Relaxed structures: amorphous Si51Y19Mg18Al12 oxynitride with 18% N

A learned potential made each cell by melting and quenching, and DFT then relaxed it at 0 K.

A cell of the glass, with its volume free (Al5Mg7N11O50Si20Y8), relaxed in r2SCAN+rVV10:
101
Lattice="10.9079 0 0 0 10.9079 0 0 0 10.9079" pbc="T T T"
O 5.284 4.172 0.047
Y 1.008 8.437 0.007
O 8.192 9.198 0.073
Al 0.725 2.049 0.302
O 8.254 5.042 0.296
Y 5.465 1.965 0.621
O 3.625 8.279 0.55
O 3.866 10.85 0.737
O 9.988 2.186 0.894
Si 7.23 6.087 1.049
Y 10.34 5.685 1.216
O 5.91 9.325 1.395
Si 4.919 4.761 1.507
Si 4.281 9.438 1.46
O 3.589 5.643 1.608
Al 8.911 8.805 1.608
O 10.607 9.138 1.591
N 1.279 7.056 1.674
O 8.318 7.096 1.707
O 7.453 2.294 1.901
O 1.605 2.41 1.853
Si 9.071 2.028 2.223
O 4.475 3.293 2.203
N 6.266 5.424 2.272
Si 2.341 6.122 2.533
O 9.339 3.792 2.921
O 1.365 4.771 2.854
O 3.889 9.262 3.003
Mg 7.153 3.8 3.118
Si 1.606 3.202 3.237
O 8.341 9.049 3.246
N 9.432 0.882 3.354
O 9.938 6.334 3.429
Y 0.81 8.429 3.413
N 4.414 0.941 3.604
O 1.775 10.482 3.614
Si 4.327 2.591 3.678
O 2.753 6.826 3.936
Mg 8.033 7.218 3.881
Si 3.379 10.539 3.994
Si 9.484 4.951 4.092
O 0.435 2.678 4.304
Al 8.661 10.44 4.264
Mg 0.301 0.608 4.433
N 2.88 3.105 4.411
O 5.661 3.194 4.441
O 7.937 5.07 4.579
O 10.258 9.785 5.182
O 10.42 4.734 5.429
O 0.665 7.595 5.511
Y 4.246 7.845 5.48
N 3.784 10.025 5.55
N 7.381 10.559 5.515
Y 5.579 0.902 5.671
O 6.439 7.001 5.745
O 8.911 7.603 5.748
Si 10.901 3.211 5.811
O 1.685 1.041 5.98
Si 2.535 2.439 6.028
Y 6.338 4.577 6.027
O 9.752 2.211 6.25
Si 10.333 8.433 6.152
Mg 1.288 5.893 6.262
O 7.136 2.654 6.569
O 3.236 6.101 6.688
O 3.944 2.292 6.815
N 1.343 3.458 6.816
Si 7.636 7.416 6.814
Mg 2.523 10.551 7.019
Si 7.488 10.368 7.157
Si 8.538 2.241 7.377
O 4.693 8.316 7.517
O 10.477 8.42 7.734
O 7.628 8.798 7.651
O 7.983 6.191 7.83
N 5.885 10.825 7.84
N 8.366 0.681 8.041
O 5.247 4.869 7.974
O 0.532 5.477 8.142
Si 3.778 5.627 8.14
O 8.779 3.448 8.413
Si 4.799 9.638 8.398
Si 1.255 4.067 8.505
Mg 9.971 6.715 8.61
Mg 4.387 2.956 8.674
O 2.892 4.324 8.673
N 3.269 10.237 8.917
Al 6.849 0.98 9.009
O 6.219 2.531 9.373
Y 7.173 4.544 9.389
O 3.681 6.641 9.359
O 0.821 3.226 9.814
O 5.62 8.977 9.789
O 3.692 1.84 10.081
Si 3.006 0.387 10.225
O 10.472 6.977 10.435
Al 4.756 7.457 10.381
O 6.625 0.308 10.614
O 1.431 0.489 10.638
O 6.272 6.682 10.768
Si 6.689 9.636 10.904

A cell of the glass, with its volume free (Al5Mg7N11O50Si20Y8), relaxed in r2SCAN+rVV10:
101
Lattice="10.8444 0 0 0 10.8444 0 0 0 10.8444" pbc="T T T"
Si 9.649 9.512 0.04
N 6.06 3.802 0.458
O 10.675 8.379 0.594
O 1.863 7.084 0.734
N 4.827 1.206 0.939
N 0.387 4.799 0.877
Mg 7.424 5.522 1.043
Si 1.457 8.656 1.021
N 6.923 8.346 1.118
Mg 3.631 10.446 1.241
O 9.705 2.06 1.288
Si 5.405 7.713 1.339
O 8.886 10.125 1.375
Mg 8.011 1.126 1.459
Si 5.487 2.609 1.592
Si 1.491 5.78 1.622
O 3.128 5.357 1.888
O 5.666 6.214 2.003
O 4.258 8.651 1.976
Si 7.685 9.329 2.188
O 8.685 6.001 2.416
O 6.883 2.387 2.521
N 1.768 9.232 2.58
Y 10.633 3.297 2.825
O 4.579 3.159 2.857
O 6.881 10.534 2.878
O 1.901 3.052 3.033
N 1.302 5.968 3.335
O 8.494 8.61 3.396
Si 2.959 5.879 3.491
Si 3.197 8.858 3.5
Si 8.779 7.02 3.634
Si 3.273 3.119 3.817
O 3.778 7.204 3.879
O 4.178 10.118 3.899
O 8.646 2.053 4.167
Si 6.995 2.375 4.192
Y 5.792 5.626 4.211
O 10.234 7.333 4.339
Al 5.825 10.544 4.321
O 3.559 4.698 4.443
O 10.158 4.747 4.607
O 0.187 1.72 4.686
O 6.972 3.919 4.759
Si 0.324 6.024 4.754
O 7.745 6.553 4.808
Y 0.017 9.605 4.904
N 6.013 1.37 5.036
O 2.344 8.847 5.028
O 3.221 2.154 5.122
Si 9.579 1.713 5.469
O 6.331 9.276 5.556
Al 1.603 1.786 5.82
Mg 8.554 4.673 5.788
O 9.415 0.25 6.117
O 1.612 0.049 6.164
N 1.078 6.303 6.21
O 5.541 6.275 6.277
Si 2.693 9.692 6.396
Mg 7.159 7.425 6.51
O 9.334 2.917 6.556
O 10.442 8.609 6.735
Y 4.857 1.828 6.932
Si 5.81 9.755 7.052
N 4.149 10.17 7.088
N 1.308 2.894 7.158
O 4.342 4.108 7.305
Si 0.714 7.583 7.304
O 8.227 5.875 7.374
O 2.056 8.638 7.522
O 6.616 0.226 7.554
Si 4.925 5.595 7.595
Y 2.045 4.865 7.743
Al 10.54 2.986 7.937
O 6.239 8.472 8
O 3.733 6.421 8.34
Y 8.637 0.165 8.421
O 7.713 3.651 8.739
Si 7.676 5.261 8.76
O 6.035 5.569 8.839
O 0.609 6.927 8.764
O 9.815 1.864 9.027
O 5.23 1.943 9.163
O 0.08 4.303 9.152
Y 3.619 8.607 9.156
O 8.616 9.102 9.708
Al 6.746 2.772 9.869
Mg 6.696 8.66 9.942
O 2.531 4.474 9.987
O 5.124 10.046 10.02
O 8.334 5.884 10.118
Mg 10.33 6.157 10.127
Si 5.595 0.733 10.32
O 10.522 10.699 10.299
N 7.299 1.05 10.358
Si 1.088 3.893 10.446
Al 10.483 1.55 10.639
O 4.911 7.391 10.634
O 1.177 2.327 10.709
Y 4.392 5.24 10.708
O 2.369 9.474 10.778

A cell of the glass, with its volume free (Al5Mg7N11O50Si20Y8), relaxed in r2SCAN+rVV10:
101
Lattice="10.6263 0 0 0 10.6263 0 0 0 10.6263" pbc="T T T"
N 8.744 5.492 0.097
O 0.908 6.336 0.265
O 9.699 8.072 0.433
Y 1.625 2.39 0.479
N 5.787 5.503 0.53
Mg 9.37 3.426 0.618
Si 2.452 5.892 0.568
O 9.547 1.41 0.747
O 5.135 2.881 0.659
Si 5.897 10.295 0.746
O 7.604 10.441 0.659
O 5.745 8.71 0.83
Si 9.986 6.505 0.888
Si 7.348 5.35 1.161
Mg 4.791 7.131 1.48
O 0.407 3.774 1.649
O 1.988 8.902 1.555
O 7.508 6.823 1.859
Si 4.567 2.143 2.017
O 7.736 3.983 2.026
N 5.375 0.598 2.077
O 2.985 2.23 2.152
O 2.872 6.143 2.182
O 0.75 0.654 2.35
O 10.096 6.211 2.462
Y 9.212 10.618 2.518
Si 1.508 9.875 2.705
Al 0.076 4.689 3.092
O 5.374 7.607 3.313
Al 7.142 7.585 3.389
N 7.783 1.547 3.489
Si 7.968 3.231 3.496
O 7.879 9.175 3.472
Si 6.141 1.14 3.598
N 5.211 2.612 3.555
O 0.287 9.136 3.593
Mg 1.872 1.645 3.709
O 2.695 10.364 3.695
O 9.538 3.533 3.816
Si 2.623 5.803 3.804
O 3.998 5.016 4.297
Y 4.31 9.105 4.313
N 1.288 4.99 4.407
O 7.162 4.066 4.649
O 2.477 7.319 4.553
O 7.761 6.644 4.696
O 5.802 0.099 4.804
Si 4.361 3.477 4.762
Al 0.894 8.151 4.885
O 2.99 2.647 5.032
Mg 7.538 9.826 5.251
O 0.705 1.468 5.384
Mg 10.1 3.129 5.621
Si 7.702 5.316 5.556
O 10.516 7.343 6.063
O 1.499 9.374 6.087
O 9.122 4.885 6.21
O 5.01 3.542 6.271
O 8.759 0.096 6.403
Al 2.095 1.977 6.387
O 6.609 8.608 6.397
O 3.991 8.903 6.423
Y 1.523 5.613 6.688
Mg 0.04 10.527 6.704
N 6.606 5.612 6.939
O 1.126 3.451 7.13
Si 2.583 8.9 7.174
O 3.251 0.972 7.27
Si 5.224 4.668 7.406
Si 6.76 7.353 7.44
N 9.21 2.519 7.452
Si 8.242 1.122 7.571
O 6.623 1.248 7.617
O 3.881 5.559 7.621
Si 9.962 7.511 7.648
Y 5.315 10.054 7.728
O 2.39 7.443 7.865
O 0.964 1.184 8.006
N 8.334 7.31 8.116
Si 0.097 2.593 8.168
O 10.615 6.088 8.228
O -0.001 8.885 8.207
Y 8.753 4.869 8.428
O 2.875 9.683 8.614
Al 3.965 6.988 8.749
N 5.637 7.746 8.667
Si 2.493 0.731 8.851
O 5.389 3.975 8.928
O 8.666 0.302 8.976
Mg 5.662 2.047 9.37
O 3.321 1.91 9.574
O 10.621 3.307 9.587
O 5.467 0.165 9.894
O 7.58 2.438 10.086
O 1.529 0.296 10.18
Y 1.225 8.744 10.167
Y 7.517 7.884 10.316
Si 8.34 1.051 10.381
O 3.297 7.137 10.428
Si 4.741 4.319 10.535
N 3.075 4.483 10.605

A cell of the glass, with its volume free (Al4Mg8N11O50Si21Y7), relaxed in r2SCAN+rVV10:
101
Lattice="10.8032 0 0 0 10.8032 0 0 0 10.8032" pbc="T T T"
Si 1.731 5.168 0.282
O 7.411 0.678 0.437
Si 8.421 10.183 0.385
O 5.525 2.558 0.541
Si 10.102 3.406 0.475
Y 5.458 8.593 0.495
N 0.531 2.217 0.563
N 2.732 3.86 0.731
O 6.626 5.299 0.823
O 0.754 9.896 0.88
Mg 4.783 4.22 1.15
O 9.028 6.065 1.348
Y 2.21 8.117 1.315
O 4.373 7.102 1.545
O 1.565 6.047 1.638
O 3.834 9.547 1.856
N 9.059 9.743 1.95
Si 7.551 5.997 1.989
O 9.588 3.629 2.063
Al 1.171 1.75 2.229
O 7.199 7.645 2.207
Si 10.76 9.988 2.255
Si 3.943 0.054 2.746
N 2.728 1.114 2.865
O 4.488 5.091 2.981
Si 8.335 8.583 3.017
O 0.004 0.613 3.098
Si 4.354 6.734 3.158
O 9.595 7.547 3.228
O 0.957 9.024 3.189
Y 2.365 4.781 3.346
O 0.917 3.103 3.381
O 7.501 5.273 3.425
Si 10.24 3.766 3.525
N 2.782 7.118 3.712
N 5.203 10.629 3.776
O 10.726 5.276 4.033
O 7.394 1.484 4.15
O 5.418 7.35 4.215
Mg 9.226 1.055 4.384
Mg 7.368 3.472 4.381
Mg 1.893 0.397 4.546
O 5.117 2.475 4.508
Si 10.116 6.717 4.483
Si 1.832 8.268 4.48
O 7.947 9.1 4.476
O 9.339 3.069 4.624
Si 5.942 1.026 4.669
Mg 6.863 6.323 5.043
Mg 4.727 9.041 5.027
O 0.511 7.541 5.242
N 2.596 9.476 5.349
O 3.258 4.213 5.374
O 8.953 6.681 5.603
Si 4.711 3.531 5.701
O 1.277 1.545 5.934
N 6.169 4.384 5.912
O 9.915 10.755 5.873
Mg 9.102 8.958 6.082
O 5.978 0.595 6.246
Si 0.215 0.694 6.845
O 4.579 8.487 6.914
O 4.287 2.658 7.049
Y 2.029 3.304 7.068
O 6.534 6.605 7.185
Al 2.798 9.469 7.217
O 8.445 4.623 7.345
Si 6.85 4.879 7.376
Al 5.04 1.13 7.627
O 1.292 5.478 7.595
Y 9.912 6.129 7.636
O 1.042 10.346 7.643
O 10.328 1.793 7.786
Si 5.115 7.282 7.824
O 3.917 6.163 7.892
O 9.288 8.248 7.917
O 1.964 8.005 8.01
N 3.726 0.007 8.175
Si 2.369 6.468 8.343
O 6.292 1.438 8.95
O 6.338 4.531 8.866
Y 8.615 1.675 9.002
O 1.992 3.048 9.078
Mg 7.716 7.855 9.059
O 5.688 7.741 9.267
Y 0.422 9.341 9.481
O 8.607 6.109 9.667
Si 3.516 10.68 9.824
O 2.349 6.235 9.973
O 9.454 10.621 10.009
Al 7.501 4.633 10.167
O 2.871 9.234 10.214
N 8.679 3.281 10.386
O 10.687 7.535 10.511
O 2.808 1.105 10.611
Si 6.016 1.278 10.594
Si 2.058 2.55 10.588
N 0.083 4.844 10.64
O 5.033 10.739 10.609
O 7.562 8.933 10.657
Si 9.868 6.199 10.795
